Relaxed structures: Zr(0001) on ThO2(110) (fluorite structure)

The metal film is strained to fit the substrate, and the learned potential PET-MAD placed it. DFT then relaxed the substrate's upper half and the film's two nearest planes, with the rest of the film rigid.

The interface (40 O, 20 Th and 40 Zr atoms), relaxed in r2SCAN+rVV10:
100
Lattice="0 5.5869 0 -15.8021 0 0 0 0 29.4797" pbc="T T F"
O -13.827 1.315 5.5
O -9.876 1.315 5.5
O -5.926 1.315 5.5
O -1.975 1.315 5.5
O -13.827 4.272 5.5
O -9.876 4.272 5.5
O -5.926 4.272 5.5
O -1.975 4.272 5.5
Th -11.851 0.001 5.588
Th -7.9 0.001 5.588
Th -3.95 0.001 5.588
Th 0.001 0.001 5.588
Th -13.826 2.794 7.338
Th -9.876 2.794 7.338
Th -5.925 2.794 7.338
Th -1.975 2.794 7.338
O -11.851 1.381 7.403
O -7.901 1.381 7.403
O -3.95 1.381 7.403
O 0 1.381 7.403
O -11.851 4.206 7.403
O -7.901 4.206 7.403
O -3.95 4.206 7.403
O 0 4.206 7.403
Th -11.852 0 9.384
Th -7.901 0 9.384
Th -3.951 0 9.384
Th 0 0 9.384
O -13.827 1.397 9.384
O -9.876 1.397 9.384
O -5.926 1.397 9.384
O -1.975 1.397 9.384
O -13.827 4.19 9.384
O -9.876 4.19 9.384
O -5.926 4.19 9.384
O -1.975 4.19 9.384
O -11.854 1.486 11.274
O -7.818 1.457 11.345
Th -9.885 2.821 11.342
O -15.716 4.164 11.342
O -3.933 1.324 11.418
O -0.101 1.374 11.366
Th -13.816 2.776 11.364
Th -5.932 2.777 11.427
Th -1.971 2.769 11.37
O -4.028 4.11 11.353
O -7.908 4.246 11.376
O -11.843 4.272 11.389
O -9.882 1.288 13.025
O -13.862 1.203 13.065
O -1.928 4.264 13.061
Th -11.846 0.127 13.238
Th -7.974 0.096 13.239
Th -15.776 5.539 13.237
Th -3.892 5.428 13.261
O -13.684 4.07 13.517
O -9.887 4.122 13.485
O -6.137 4.131 13.513
O -5.8 1.27 13.561
O -2.014 1.303 13.636
Zr -13.363 3.645 15.511
Zr -9.975 3.606 15.478
Zr -6.566 3.96 15.635
Zr -2.1 1.49 15.736
Zr -5.498 1.295 15.753
Zr -11.582 0.622 16.44
Zr -14.739 0.957 16.4
Zr -0.604 4.112 16.379
Zr -8.479 0.733 16.48
Zr -3.712 4.199 16.557
Zr -11.545 2.927 18.491
Zr -8.419 3.03 18.527
Zr -14.661 2.989 18.622
Zr -6.679 0.003 18.669
Zr -3.684 0.393 18.718
Zr -5.426 2.84 18.673
Zr -13.178 0.075 18.807
Zr -0.643 0.245 18.752
Zr -2.048 2.979 18.764
Zr -10.034 0.084 18.86
Zr -14.774 1.163 21.358
Zr -11.613 1.163 21.358
Zr -8.453 1.163 21.358
Zr -5.292 1.163 21.358
Zr -2.132 1.163 21.358
Zr -13.194 3.956 21.358
Zr -10.033 3.956 21.358
Zr -6.873 3.956 21.358
Zr -3.712 3.956 21.358
Zr -0.552 3.956 21.358
Zr -13.194 0.231 23.927
Zr -10.033 0.231 23.927
Zr -6.873 0.231 23.927
Zr -3.712 0.231 23.927
Zr -0.552 0.231 23.927
Zr -14.774 3.025 23.927
Zr -11.613 3.025 23.927
Zr -8.453 3.025 23.927
Zr -5.293 3.025 23.927
Zr -2.132 3.025 23.927

The strained film alone (40 Zr atoms), relaxed in r2SCAN+rVV10:
40
Lattice="0 5.5869 0 -15.8021 0 0 0 0 29.4797" pbc="T T F"
Zr -14.783 1.076 16.233
Zr -8.44 1.066 16.223
Zr -5.283 1.059 16.185
Zr -2.135 1.066 16.186
Zr -13.181 3.847 16.176
Zr -10.041 3.842 16.17
Zr -6.889 3.868 16.246
Zr -11.604 1.094 16.275
Zr -3.717 3.873 16.25
Zr -0.536 3.886 16.261
Zr -13.219 0.016 18.661
Zr -10.002 0.026 18.669
Zr -6.844 0.077 18.687
Zr -3.704 0.077 18.681
Zr -0.585 0.087 18.688
Zr -8.493 2.842 18.685
Zr -5.307 2.832 18.671
Zr -2.126 2.822 18.665
Zr -14.732 2.85 18.678
Zr -11.616 2.89 18.673
Zr -14.774 1.163 21.358
Zr -11.613 1.163 21.358
Zr -8.453 1.163 21.358
Zr -5.292 1.163 21.358
Zr -2.132 1.163 21.358
Zr -13.194 3.956 21.358
Zr -10.033 3.956 21.358
Zr -6.873 3.956 21.358
Zr -3.712 3.956 21.358
Zr -0.552 3.956 21.358
Zr -13.194 0.231 23.927
Zr -10.033 0.231 23.927
Zr -6.873 0.231 23.927
Zr -3.712 0.231 23.927
Zr -0.552 0.231 23.927
Zr -14.774 3.025 23.927
Zr -11.613 3.025 23.927
Zr -8.453 3.025 23.927
Zr -5.293 3.025 23.927
Zr -2.132 3.025 23.927

The substrate's slab alone (40 O and 20 Th atoms), relaxed in r2SCAN+rVV10:
60
Lattice="0 5.5869 0 -15.8021 0 0 0 0 29.4797" pbc="T T F"
O -13.827 1.315 5.5
O -9.876 1.315 5.5
O -5.926 1.315 5.5
O -1.975 1.315 5.5
O -13.827 4.272 5.5
O -9.876 4.272 5.5
O -5.926 4.272 5.5
O -1.975 4.272 5.5
Th -11.851 0.001 5.588
Th -7.9 0.001 5.588
Th -3.95 0.001 5.588
Th 0.001 0.001 5.588
Th -13.826 2.794 7.338
Th -9.876 2.794 7.338
Th -5.925 2.794 7.338
Th -1.975 2.794 7.338
O -11.851 1.381 7.403
O -7.901 1.381 7.403
O -3.95 1.381 7.403
O 0 1.381 7.403
O -11.851 4.206 7.403
O -7.901 4.206 7.403
O -3.95 4.206 7.403
O 0 4.206 7.403
Th -11.852 0 9.384
Th -7.901 0 9.384
Th -3.951 0 9.384
Th 0 0 9.384
O -13.827 1.397 9.384
O -9.876 1.397 9.384
O -5.926 1.397 9.384
O -1.975 1.397 9.384
O -13.827 4.19 9.384
O -9.876 4.19 9.384
O -5.926 4.19 9.384
O -1.975 4.19 9.384
O -11.851 1.381 11.366
O -7.901 1.381 11.366
O -3.95 1.381 11.366
O 0 1.381 11.366
Th -13.826 2.794 11.431
Th -9.876 2.794 11.431
Th -5.925 2.794 11.431
Th -1.974 2.794 11.431
O -11.851 4.206 11.367
O -7.901 4.206 11.367
O -3.95 4.206 11.367
O 0 4.206 11.367
Th -11.851 0.001 13.182
Th -7.9 0.001 13.182
Th -3.949 0.001 13.182
Th 0.001 0.001 13.182
O -13.827 1.317 13.27
O -9.876 1.317 13.27
O -5.926 1.317 13.27
O -1.975 1.317 13.27
O -13.827 4.273 13.27
O -9.876 4.273 13.27
O -5.926 4.273 13.27
O -1.975 4.273 13.27

The strained film alone (40 Zr atoms), relaxed in r2SCAN+rVV10:
40
Lattice="0 5.5869 0 -15.8021 0 0 0 0 29.4797" pbc="T T F"
Zr -14.847 1.08 15.546
Zr -11.686 1.08 15.546
Zr -8.526 1.08 15.546
Zr -5.366 1.08 15.546
Zr -2.205 1.08 15.546
Zr -13.267 3.873 15.546
Zr -10.106 3.873 15.546
Zr -6.946 3.873 15.546
Zr -3.785 3.873 15.546
Zr -0.625 3.873 15.546
Zr -13.296 0.083 18
Zr -10.136 0.082 18
Zr -6.975 0.082 18
Zr -3.815 0.083 18
Zr -0.654 0.082 18
Zr -14.876 2.876 18
Zr -11.716 2.876 18
Zr -8.555 2.876 18
Zr -5.395 2.876 18
Zr -2.235 2.876 18
Zr -14.877 1.098 20.683
Zr -11.717 1.098 20.683
Zr -8.556 1.098 20.683
Zr -5.396 1.098 20.683
Zr -2.235 1.098 20.683
Zr -13.297 3.891 20.683
Zr -10.136 3.891 20.683
Zr -6.976 3.891 20.683
Zr -3.816 3.891 20.683
Zr -0.655 3.891 20.683
Zr -13.297 0.167 23.252
Zr -10.136 0.167 23.252
Zr -6.976 0.167 23.252
Zr -3.816 0.167 23.252
Zr -0.655 0.167 23.252
Zr -14.877 2.96 23.252
Zr -11.717 2.96 23.252
Zr -8.556 2.96 23.252
Zr -5.396 2.96 23.252
Zr -2.235 2.96 23.252
